Relaxed structures from a DFT study of W on Ir's site at the coherent twin boundary on (111) in Ir (Fm-3m)

They can include metastable forms and reference structures, such as a clean host or a free molecule. Learned potentials proposed many of the starting structures, and made any amorphous part.

A guest at one site (Ir191W), relaxed in r2SCAN:
192
Lattice="8.1569 -4.7094 0 0 9.4187 0 0 0 35.5277" pbc="T T T"
Ir 4.078 -2.355 -0.003
Ir 6.807 -2.372 -0.003
W 0 0 -0.003
Ir 2.699 0 -0.003
Ir 5.438 0 -0.003
Ir 1.35 2.338 -0.003
Ir 4.078 2.355 -0.003
Ir 6.807 2.372 -0.003
Ir 0 4.709 -0.003
Ir 2.719 4.709 -0.003
Ir 5.458 4.709 -0.003
Ir 1.35 7.081 -0.003
Ir 5.434 -3.137 2.219
Ir 1.352 -0.781 2.205
Ir 4.078 -0.787 2.217
Ir 6.8 -0.784 2.217
Ir 0 1.561 2.205
Ir 2.723 1.572 2.219
Ir 5.436 1.571 2.217
Ir 1.357 3.925 2.217
Ir 4.079 3.922 2.217
Ir 6.805 3.929 2.205
Ir 0 6.274 2.219
Ir 2.721 6.281 2.217
Ir 6.8 -3.926 4.438
Ir 5.441 -1.571 4.44
Ir 1.357 0.784 4.438
Ir 4.075 0.783 4.44
Ir 6.797 0.789 4.44
Ir 2.716 3.138 4.44
Ir 1.36 5.498 4.44
Ir 4.081 5.492 4.44
Ir 0 7.851 4.438
Ir 2.731 -1.577 4.463
Ir 5.426 3.133 4.463
Ir 0 3.153 4.463
Ir 0 0 6.646
Ir 4.08 -2.356 6.652
Ir 6.797 -2.355 6.653
Ir 2.719 0 6.653
Ir 5.438 0 6.651
Ir 1.359 2.354 6.653
Ir 4.076 2.354 6.652
Ir 6.798 2.355 6.653
Ir 0 4.712 6.652
Ir 2.719 4.709 6.651
Ir 5.438 4.71 6.653
Ir 1.359 7.064 6.653
Ir 5.437 -3.139 8.878
Ir 1.359 -0.785 8.879
Ir 4.078 -0.786 8.882
Ir 6.798 -0.785 8.882
Ir 0 1.569 8.879
Ir 2.72 1.57 8.878
Ir 5.438 1.571 8.882
Ir 1.358 3.924 8.882
Ir 4.079 3.924 8.882
Ir 6.798 3.925 8.879
Ir 0 6.278 8.878
Ir 2.719 6.28 8.882
Ir 4.078 -2.354 11.11
Ir 6.798 -2.355 11.109
Ir 0 0 11.109
Ir 2.719 0 11.109
Ir 5.438 0 11.109
Ir 1.359 2.355 11.109
Ir 4.079 2.355 11.11
Ir 6.797 2.355 11.109
Ir 0 4.709 11.11
Ir 2.719 4.709 11.109
Ir 5.438 4.709 11.109
Ir 1.36 7.064 11.109
Ir 6.797 -3.924 13.317
Ir 2.719 -1.57 13.319
Ir 5.438 -1.57 13.317
Ir 1.36 0.785 13.317
Ir 4.079 0.785 13.317
Ir 6.797 0.785 13.317
Ir 0 3.14 13.319
Ir 2.719 3.14 13.317
Ir 5.438 3.139 13.319
Ir 1.359 5.494 13.317
Ir 4.078 5.494 13.317
Ir 0 7.849 13.317
Ir 5.438 -3.14 15.541
Ir 1.359 -0.785 15.541
Ir 4.078 -0.785 15.541
Ir 6.798 -0.785 15.541
Ir 0 1.57 15.541
Ir 2.719 1.57 15.541
Ir 5.438 1.57 15.541
Ir 1.359 3.925 15.541
Ir 4.078 3.924 15.541
Ir 6.798 3.925 15.541
Ir 0 6.28 15.541
Ir 2.719 6.279 15.541
Ir 4.078 -2.355 17.76
Ir 6.797 -2.354 17.76
Ir 0 0 17.76
Ir 2.719 0 17.76
Ir 5.438 0 17.76
Ir 1.36 2.355 17.76
Ir 4.078 2.355 17.76
Ir 6.797 2.354 17.76
Ir 0 4.709 17.76
Ir 2.719 4.709 17.76
Ir 5.438 4.709 17.76
Ir 1.36 7.064 17.76
Ir 6.798 -3.925 19.98
Ir 2.719 -1.57 19.98
Ir 5.438 -1.57 19.98
Ir 1.359 0.785 19.98
Ir 4.078 0.785 19.98
Ir 6.798 0.785 19.98
Ir 0 3.139 19.98
Ir 2.719 3.14 19.98
Ir 5.438 3.14 19.98
Ir 1.359 5.494 19.98
Ir 4.078 5.494 19.98
Ir 0 7.849 19.98
Ir 5.438 -3.139 22.202
Ir 1.36 -0.785 22.203
Ir 4.079 -0.785 22.203
Ir 6.797 -0.785 22.203
Ir 0 1.57 22.203
Ir 2.719 1.57 22.202
Ir 5.438 1.57 22.203
Ir 1.359 3.925 22.203
Ir 4.078 3.924 22.203
Ir 6.797 3.924 22.203
Ir 0 6.279 22.202
Ir 2.719 6.279 22.203
Ir 4.079 -2.355 24.411
Ir 6.797 -2.355 24.411
Ir 0 0 24.412
Ir 2.719 0 24.411
Ir 5.438 0 24.412
Ir 1.36 2.355 24.411
Ir 4.078 2.354 24.411
Ir 6.798 2.355 24.411
Ir 0 4.71 24.411
Ir 2.719 4.709 24.412
Ir 5.438 4.71 24.411
Ir 1.359 7.064 24.411
Ir 6.798 -3.925 26.641
Ir 2.72 -1.57 26.643
Ir 5.438 -1.571 26.638
Ir 1.359 0.785 26.641
Ir 4.078 0.786 26.638
Ir 6.798 0.785 26.638
Ir 0 3.141 26.643
Ir 2.719 3.139 26.638
Ir 5.437 3.139 26.643
Ir 1.358 5.494 26.638
Ir 4.079 5.495 26.638
Ir 0 7.85 26.641
Ir 4.076 -2.354 28.868
Ir 6.798 -2.355 28.868
Ir 0 0 28.875
Ir 2.719 0 28.868
Ir 5.438 0 28.87
Ir 1.359 2.354 28.868
Ir 4.08 2.356 28.868
Ir 6.797 2.355 28.868
Ir 0 4.707 28.868
Ir 2.719 4.709 28.87
Ir 5.438 4.709 28.868
Ir 1.359 7.065 28.868
Ir 5.426 -3.133 31.058
Ir 1.357 -0.784 31.082
Ir 4.075 -0.783 31.081
Ir 6.797 -0.789 31.081
Ir 0 1.567 31.082
Ir 2.731 1.577 31.058
Ir 5.441 1.571 31.081
Ir 1.36 3.921 31.081
Ir 4.081 3.927 31.081
Ir 6.8 3.926 31.082
Ir 0 6.266 31.058
Ir 2.716 6.281 31.081
Ir 6.805 -3.929 33.316
Ir 2.723 -1.572 33.302
Ir 5.436 -1.571 33.304
Ir 1.352 0.781 33.316
Ir 4.078 0.787 33.304
Ir 6.8 0.784 33.304
Ir 0 3.144 33.302
Ir 2.721 3.138 33.304
Ir 5.434 3.137 33.302
Ir 1.357 5.494 33.304
Ir 4.079 5.497 33.304
Ir 0 7.858 33.316
